Relaxed structures: ZrSe3 on BiOI

In the stack, the two sheets are strained by up to about 3% to share a cell.

The stack (Bi12I12O12Se30Zr10), relaxed in r2SCAN+rVV10:
76
Lattice="9.1057 0 0 3.4546 10.8703 0 0 0 30.0551" pbc="T T F"
I 4.553 0 7.056
I 8.164 1.811 7.056
I 2.669 3.624 7.056
I 6.28 5.435 7.056
I 9.891 7.247 7.056
I 4.396 9.059 7.056
Bi 1.805 0.905 8.885
Bi 5.416 2.718 8.883
Bi 9.028 4.529 8.885
Bi 3.532 6.341 8.883
Bi 7.143 8.153 8.885
Bi 10.755 9.965 8.883
O 9.104 -0.001 10.085
O 6.358 0.906 10.072
O 3.613 1.813 10.086
O 0.864 2.718 10.07
O 7.22 3.621 10.085
O 4.475 4.529 10.072
O 1.729 5.437 10.086
O 8.085 6.342 10.07
O 5.337 7.245 10.085
O 2.591 8.152 10.072
O 8.951 9.059 10.086
O 6.202 9.965 10.071
Bi 4.555 0 11.274
Bi 8.161 1.813 11.272
Bi 2.673 3.622 11.273
Bi 6.277 5.437 11.274
Bi 9.893 7.247 11.272
Bi 4.395 9.058 11.275
I 1.804 0.912 13.077
I 5.416 2.713 13.127
I 9.025 4.534 13.076
I 3.539 6.34 13.12
I 7.137 8.152 13.091
I 10.758 9.96 13.118
Se 1.507 0.243 16.826
Se 2.897 2.142 16.766
Se 7.673 2.432 16.767
Se 9.07 4.326 16.832
Se 4.708 4.599 16.795
Se 6.109 6.488 16.76
Se 10.858 6.783 16.781
Se 3.165 8.665 16.764
Se 7.916 8.95 16.815
Se 9.306 10.849 16.773
Zr 6.886 4.463 18.447
Zr 3.939 6.641 18.439
Zr 10.1 8.822 18.444
Zr 3.691 0.125 18.452
Zr 0.736 2.289 18.454
Se 8.241 0.121 19.408
Se 5.29 2.295 19.408
Se 2.339 4.469 19.409
Se 8.492 6.645 19.41
Se 5.542 8.816 19.408
Se 2.216 1.212 20.467
Se 8.366 3.383 20.463
Se 5.416 5.561 20.457
Se 2.468 7.731 20.457
Se 8.623 9.906 20.462
Zr 6.767 1.211 21.424
Zr 3.816 3.386 21.424
Zr 9.97 5.56 21.423
Zr 7.018 7.734 21.423
Zr 4.068 9.907 21.422
Se 8.948 1.078 23.071
Se 4.599 1.36 23.094
Se 5.996 3.252 23.072
Se 1.648 3.533 23.092
Se 3.044 5.426 23.073
Se 7.803 5.707 23.093
Se 9.198 7.601 23.072
Se 4.849 7.882 23.093
Se 6.247 9.774 23.072
Se 11.006 10.055 23.092
